Relaxed crystal structures

CeIr3 (R-3m), relaxed in PBE:
{"group": "R-3m", "cell": {"a": 5.324, "c": 26.531}, "sites": [["Ce", "3a", 0, 0, 0], ["Ce", "6c", 0, 0, 0.1388], ["Ir", "3b", 0, 0, 0.5], ["Ir", "6c", 0, 0, 0.3333], ["Ir", "18h", 0.1662, 0.8338, 0.2511]]}

YIr3 (R-3m), relaxed in PBE:
{"group": "R-3m", "cell": {"a": 5.308, "c": 26.326}, "sites": [["Y", "3a", 0, 0, 0], ["Y", "6c", 0, 0, 0.1392], ["Ir", "3b", 0, 0, 0.5], ["Ir", "6c", 0, 0, 0.3327], ["Ir", "18h", 0.1673, 0.8327, 0.2514]]}

YRh2Si (R-3m), relaxed in PBE:
{"group": "R-3m", "cell": {"a": 5.534, "c": 22.788}, "sites": [["Y", "3a", 0, 0, 0], ["Y", "6c", 0, 0, 0.1414], ["Si", "3b", 0, 0, 0.5], ["Si", "6c", 0, 0, 0.333], ["Rh", "18h", 0.1673, 0.8327, 0.254]]}

ErPt2Si (R-3m), relaxed in PBE:
{"group": "R-3m", "cell": {"a": 5.51, "c": 23.884}, "sites": [["Er", "3a", 0, 0, 0], ["Er", "6c", 0, 0, 0.1427], ["Si", "3b", 0, 0, 0.5], ["Si", "6c", 0, 0, 0.333], ["Pt", "18h", 0.1658, 0.8342, 0.2525]]}

ErIr2Si (R-3m), relaxed in PBE:
{"group": "R-3m", "cell": {"a": 5.521, "c": 22.842}, "sites": [["Er", "3a", 0, 0, 0], ["Er", "6c", 0, 0, 0.1409], ["Si", "3b", 0, 0, 0.5], ["Si", "6c", 0, 0, 0.334], ["Ir", "18h", 0.166, 0.834, 0.2532]]}

CaPt2Al (R-3m), relaxed in PBE:
{"group": "R-3m", "cell": {"a": 5.645, "c": 24.001}, "sites": [["Ca", "3a", 0, 0, 0], ["Ca", "6c", 0, 0, 0.1392], ["Al", "3b", 0, 0, 0.5], ["Al", "6c", 0, 0, 0.3342], ["Pt", "18h", 0.1653, 0.8347, 0.2518]]}

YPt2Al (R-3m), relaxed in PBE:
{"group": "R-3m", "cell": {"a": 5.558, "c": 24.43}, "sites": [["Y", "3a", 0, 0, 0], ["Y", "6c", 0, 0, 0.1403], ["Al", "3b", 0, 0, 0.5], ["Al", "6c", 0, 0, 0.3338], ["Pt", "18h", 0.1655, 0.8345, 0.2506]]}

YPt2Al (Fm-3m), relaxed in PBE:
{"group": "Fm-3m", "cell": {"a": 6.632}, "sites": [["Y", "4a", 0, 0, 0], ["Al", "4b", 0.5, 0.5, 0.5], ["Pt", "8c", 0.25, 0.25, 0.25]]}

YPt2Al (Pnma), relaxed in PBE:
{"group": "Pnma", "cell": {"a": 7.288, "b": 7.092, "c": 5.724}, "sites": [["Y", "4c", 0.0257, 0.25, 0.1478], ["Pt", "8d", 0.1848, 0.0514, 0.5863], ["Al", "4c", 0.3853, 0.25, 0.8558]]}

Y3Pt7Al2 (R-3m), relaxed in PBE:
{"group": "R-3m", "cell": {"a": 5.506, "c": 25.248}, "sites": [["Y", "3a", 0, 0, 0], ["Y", "6c", 0, 0, 0.1392], ["Pt", "3b", 0, 0, 0.5], ["Al", "6c", 0, 0, 0.3334], ["Pt", "18h", 0.166, 0.834, 0.2549]]}

ErPt2Al (R-3m), relaxed in PBE:
{"group": "R-3m", "cell": {"a": 5.531, "c": 24.355}, "sites": [["Er", "3a", 0, 0, 0], ["Er", "6c", 0, 0, 0.1401], ["Al", "3b", 0, 0, 0.5], ["Al", "6c", 0, 0, 0.334], ["Pt", "18h", 0.1653, 0.8347, 0.2502]]}

TbPt2Al (R-3m), relaxed in PBE:
{"group": "R-3m", "cell": {"a": 5.563, "c": 24.467}, "sites": [["Tb", "3a", 0, 0, 0], ["Tb", "6c", 0, 0, 0.1402], ["Al", "3b", 0, 0, 0.5], ["Al", "6c", 0, 0, 0.3338], ["Pt", "18h", 0.1656, 0.8344, 0.2506]]}

TmPt2Al (R-3m), relaxed in PBE:
{"group": "R-3m", "cell": {"a": 5.521, "c": 24.32}, "sites": [["Tm", "3a", 0, 0, 0], ["Tm", "6c", 0, 0, 0.14], ["Al", "3b", 0, 0, 0.5], ["Al", "6c", 0, 0, 0.334], ["Pt", "18h", 0.1653, 0.8347, 0.25]]}
